Relaxed structures from a DFT study of the aqueous cleavage of the Ge-H bond of GeH(GeH3)2-H (a cluster model of germanium) by water; 4 further explicit waters

They can include metastable forms and fragments. Learned potentials proposed many of the starting structures.

The reactants' complex (3 Ge, 18 H and 5 O atoms, singlet), relaxed in B3LYP-D4 in a continuum of water:
26
pbc="F F F"
Ge -0.08 2.705 -0.457
Ge -1.643 1.047 0.408
Ge -2.933 0.023 -1.387
H -0.886 -0.042 1.195
O 1.919 0.188 2.149
O 1.266 -2.465 2.094
O 0.894 -0.88 -1.822
O -0.311 -2.658 -0.138
O 2.877 0.357 -0.405
H -0.825 4.022 -0.762
H 1.042 3.013 0.556
H 0.569 2.214 -1.766
H -2.609 1.734 1.402
H -4.028 0.992 -1.883
H -3.617 -1.278 -0.916
H -2.024 -0.32 -2.585
H 1.078 0.67 2.129
H 1.656 -0.768 2.181
H 0.742 -2.762 2.853
H 0.667 -2.566 1.31
H 0.244 -0.197 -2.048
H 1.604 -0.401 -1.324
H -1.17 -2.269 0.088
H 0.102 -2.002 -0.758
H 2.909 1.295 -0.646
H 2.556 0.347 0.534

The products' complex (3 Ge, 18 H and 5 O atoms, singlet), relaxed in B3LYP-D4 in a continuum of water:
26
pbc="F F F"
Ge -2.482 0.821 -1.779
Ge -1.576 0.357 0.442
Ge -0.851 -1.963 0.717
H -0.462 -0.109 3.619
O -0.161 1.499 0.735
O 0.936 2.219 -1.672
O 2.784 -1.267 -0.108
O 2.041 0.452 1.872
O 1.293 -0.421 -2.241
H -2.49 2.337 -2.063
H -1.638 0.119 -2.861
H -3.929 0.292 -1.87
H -2.567 0.751 1.561
H -2.088 -2.829 1.04
H -0.219 -2.496 -0.583
H 0.167 -2.116 1.864
H 0.217 1.816 -0.124
H 2.487 -2.152 0.15
H 1.074 1.28 -1.962
H 0.255 2.568 -2.266
H -0.511 0.25 4.289
H 2.525 -0.681 0.65
H 1.766 -0.007 2.68
H 1.201 0.837 1.5
H 1.819 -0.758 -1.471
H 0.409 -0.801 -2.12
